Relaxed surfaces of VPd3 (I4/mmm)

Miller indices refer to the conventional cell with roughly a = 3.9 Å, c = 7.8 Å. A slab's termination, or an adsorbate's site, needn't be the most stable one. Unless it was free, the lattice is the bulk crystal's, which may come from another functional.

A (114) slab (48 Pd and 16 V atoms), relaxed in r2SCAN:
64
Lattice="5.4493 0 0 0 13.3985 0 0 0 27.2651" pbc="T T F"
Pd 1.367 11.004 7.397
Pd 4.082 11.004 7.397
Pd 2.725 8.792 8.04
Pd 0 2.465 8.146
V 2.725 2.086 8.29
V 0 8.947 8.252
Pd 1.341 0.011 8.78
Pd 4.108 0.011 8.78
Pd 1.372 6.566 8.927
Pd 4.077 6.566 8.927
Pd 2.725 4.284 9.419
V 2.725 11.048 9.617
V 0 4.434 9.748
Pd 0 11.217 9.714
Pd 1.349 2.138 10.529
Pd 4.101 2.138 10.529
Pd 1.368 8.866 10.472
Pd 4.081 8.866 10.472
V 2.725 6.598 11.233
Pd 2.725 13.259 11.157
Pd 0 6.649 11.275
V 0 13.303 11.27
Pd 1.374 4.392 12
Pd 4.075 4.392 12
Pd 1.366 11.056 12.066
Pd 4.083 11.056 12.066
Pd 2.725 8.801 12.837
V 2.725 2.12 12.864
Pd 0 2.163 12.887
V 0 8.847 12.856
Pd 1.367 13.297 13.596
Pd 4.083 13.297 13.596
Pd 1.358 6.562 13.669
Pd 4.091 6.562 13.669
V 0 4.341 14.401
Pd 2.725 4.297 14.378
V 2.725 11.012 14.409
Pd 0 11.058 14.428
Pd 1.359 8.803 15.199
Pd 4.091 8.803 15.199
Pd 1.351 2.069 15.265
Pd 4.099 2.069 15.265
V 2.725 6.556 15.995
Pd 2.725 13.21 15.99
V 0 13.261 16.032
Pd 0 6.6 16.108
Pd 1.376 4.323 16.736
Pd 4.073 4.323 16.736
Pd 1.356 10.993 16.793
Pd 4.093 10.993 16.793
V 2.725 2.026 17.517
Pd 2.725 8.642 17.551
V 0 8.811 17.648
Pd 0 2.176 17.846
Pd 1.353 13.293 18.338
Pd 4.097 13.293 18.338
Pd 1.383 6.45 18.485
Pd 4.066 6.45 18.485
V 0 4.375 18.975
V 2.725 10.913 19.013
Pd 2.725 3.996 19.119
Pd 0 11.067 19.225
Pd 1.358 8.855 19.867
Pd 4.092 8.855 19.867
